Relaxed structures from a DFT study of these cases:
- Cu in place of one Si atom 0.6 Å below the Ni-terminated δ-Ni2Si(100) surface; axes b < a < c
- Cu in place of one Si atom 3.1 Å below the Ni-terminated δ-Ni2Si(100) surface; axes b < a < c
- Cu in place of one Si atom 3.5 Å below the Ni-terminated δ-Ni2Si(100) surface; axes b < a < c

They can include metastable forms, forms that only their symmetry keeps from distorting, and reference structures, such as a clean host or a free molecule. Many lattices were held, and may come from another functional. Learned potentials proposed many of the starting structures, and made any amorphous part.

A slab (1 Cu, 40 Ni and 19 Si atoms), relaxed in rev-vdW-DF2 with the first 24 atoms held:
60
Lattice="7.9554 0 0 -3.4654 6.5672 0 0 0 25.6" pbc="T T F"
Ni 0.833 1.489 5.5
Ni -0.9 4.773 5.5
Ni 3.056 2.662 6.145
Ni 1.323 5.945 6.145
Si 6.811 0.446 6.372
Si 5.078 3.729 6.372
Si 2.833 0.446 6.732
Si 1.101 3.729 6.732
Ni -0.922 2.662 6.958
Ni -2.655 5.945 6.958
Ni 4.811 1.489 7.603
Ni 3.078 4.773 7.603
Ni 1.412 1.794 8.006
Ni -0.321 5.078 8.006
Ni 7.145 0.622 8.652
Ni 5.412 3.905 8.652
Si 3.39 2.838 8.878
Si 1.657 6.122 8.878
Si -0.588 2.838 9.238
Si -2.321 6.122 9.238
Ni 3.167 0.622 9.464
Ni 1.434 3.905 9.464
Ni 5.39 1.794 10.109
Ni 3.657 5.078 10.109
Ni 0.819 1.482 10.53
Ni -0.905 4.77 10.521
Ni 1.32 5.944 11.128
Ni 3.054 2.661 11.151
Si 6.81 0.446 11.408
Si 5.085 3.733 11.364
Si 2.828 0.446 11.753
Si 1.098 3.725 11.753
Ni -0.914 2.663 12.02
Ni -2.65 5.952 12.02
Ni 4.812 1.463 12.586
Ni 3.057 4.789 12.586
Ni 1.372 1.774 13.033
Ni -0.323 5.077 13.005
Ni 5.431 3.916 13.603
Ni 7.123 0.611 13.692
Si 3.391 2.839 13.848
Si 1.657 6.122 13.941
Si -0.641 2.799 14.345
Si -2.384 6.102 14.345
Ni 3.128 0.61 14.43
Ni 1.402 3.881 14.43
Ni 5.277 1.861 15.052
Ni 3.648 4.949 15.052
Ni -0.819 4.816 15.497
Ni 0.9 1.526 15.595
Ni 2.996 2.631 16.094
Ni 1.237 5.901 16.148
Cu 6.776 0.428 16.417
Ni -0.975 2.73 16.728
Si 4.937 3.656 16.736
Ni -2.629 5.865 16.728
Si 2.795 0.437 16.782
Si 1.071 3.704 16.782
Ni 4.745 1.446 17.4
Ni 3.005 4.744 17.4

A slab (1 Cu, 40 Ni and 19 Si atoms), relaxed in rev-vdW-DF2 with the first 24 atoms held:
60
Lattice="7.9554 0 0 -3.4654 6.5672 0 0 0 25.6" pbc="T T F"
Ni 0.833 1.489 5.5
Ni -0.9 4.773 5.5
Ni 3.056 2.662 6.145
Ni 1.323 5.945 6.145
Si 6.811 0.446 6.372
Si 5.078 3.729 6.372
Si 2.833 0.446 6.732
Si 1.101 3.729 6.732
Ni -0.922 2.662 6.958
Ni -2.655 5.945 6.958
Ni 4.811 1.489 7.603
Ni 3.078 4.773 7.603
Ni 1.412 1.794 8.006
Ni -0.321 5.078 8.006
Ni 7.145 0.622 8.652
Ni 5.412 3.905 8.652
Si 3.39 2.838 8.878
Si 1.657 6.122 8.878
Si -0.588 2.838 9.238
Si -2.321 6.122 9.238
Ni 3.167 0.622 9.464
Ni 1.434 3.905 9.464
Ni 5.39 1.794 10.109
Ni 3.657 5.078 10.109
Ni 0.844 1.504 10.513
Ni -0.882 4.773 10.513
Ni 3.065 2.655 11.146
Ni 1.322 5.957 11.146
Si 6.829 0.455 11.374
Si 5.096 3.739 11.375
Si 2.827 0.443 11.806
Si 1.116 3.738 11.751
Ni -2.642 5.952 11.935
Ni -0.901 2.673 11.989
Ni 4.832 1.501 12.567
Ni 3.097 4.783 12.573
Ni 1.366 1.809 13.034
Ni -0.335 5.033 13.034
Ni 7.105 0.637 13.623
Ni 5.401 3.865 13.624
Si 3.389 2.853 13.844
Si 1.669 6.115 13.844
Si -0.637 2.813 14.319
Cu -2.342 6.112 14.33
Ni 3.199 0.64 14.369
Ni 1.399 3.888 14.442
Ni 3.573 5.036 15.047
Ni 5.355 1.776 15.063
Ni 0.848 1.557 15.642
Ni -0.837 4.749 15.643
Ni 3.004 2.637 16.067
Ni 1.271 5.92 16.068
Si 2.773 0.416 16.656
Si 6.715 0.389 16.68
Si 4.976 3.686 16.679
Ni -0.989 2.628 16.802
Si 1.059 3.709 16.769
Ni -2.712 5.918 16.765
Ni 4.731 1.45 17.381
Ni 3.019 4.743 17.393

A slab (1 Cu, 40 Ni and 19 Si atoms), relaxed in rev-vdW-DF2 with the first 24 atoms held:
60
Lattice="7.9554 0 0 -3.4654 6.5672 0 0 0 25.6" pbc="T T F"
Ni 0.833 1.489 5.5
Ni -0.9 4.773 5.5
Ni 3.056 2.662 6.145
Ni 1.323 5.945 6.145
Si 6.811 0.446 6.372
Si 5.078 3.729 6.372
Si 2.833 0.446 6.732
Si 1.101 3.729 6.732
Ni -0.922 2.662 6.958
Ni -2.655 5.945 6.958
Ni 4.811 1.489 7.603
Ni 3.078 4.773 7.603
Ni 1.412 1.794 8.006
Ni -0.321 5.078 8.006
Ni 7.145 0.622 8.652
Ni 5.412 3.905 8.652
Si 3.39 2.838 8.878
Si 1.657 6.122 8.878
Si -0.588 2.838 9.238
Si -2.321 6.122 9.238
Ni 3.167 0.622 9.464
Ni 1.434 3.905 9.464
Ni 5.39 1.794 10.109
Ni 3.657 5.078 10.109
Ni 0.791 1.467 10.523
Ni -0.905 4.77 10.528
Ni 3.013 2.641 11.104
Ni 1.325 5.947 11.134
Si 5.076 3.729 11.376
Si 6.777 0.428 11.509
Si 2.863 0.437 11.801
Si 1.109 3.76 11.801
Ni -0.906 2.661 12.016
Ni -2.647 5.96 12.016
Ni 4.786 1.605 12.545
Ni 3.158 4.69 12.545
Ni 1.361 1.769 13.005
Ni -0.438 5.018 13.035
Ni 5.387 3.894 13.643
Cu 1.613 6.1 13.674
Ni 7.163 0.633 13.762
Si 3.355 2.822 13.901
Si -0.657 2.824 14.341
Si -2.373 6.076 14.341
Ni 3.085 0.613 14.437
Ni 1.379 3.845 14.437
Ni 5.289 1.815 15.054
Ni 3.615 4.986 15.054
Ni 0.884 1.519 15.581
Ni -0.85 4.802 15.578
Ni 1.286 5.929 16.013
Ni 3 2.635 16.136
Si 6.722 0.402 16.56
Ni -0.969 2.65 16.746
Ni -2.693 5.919 16.746
Si 2.826 0.404 16.751
Si 4.962 3.671 16.801
Si 1.06 3.751 16.75
Ni 4.787 1.425 17.39
Ni 3.009 4.794 17.39
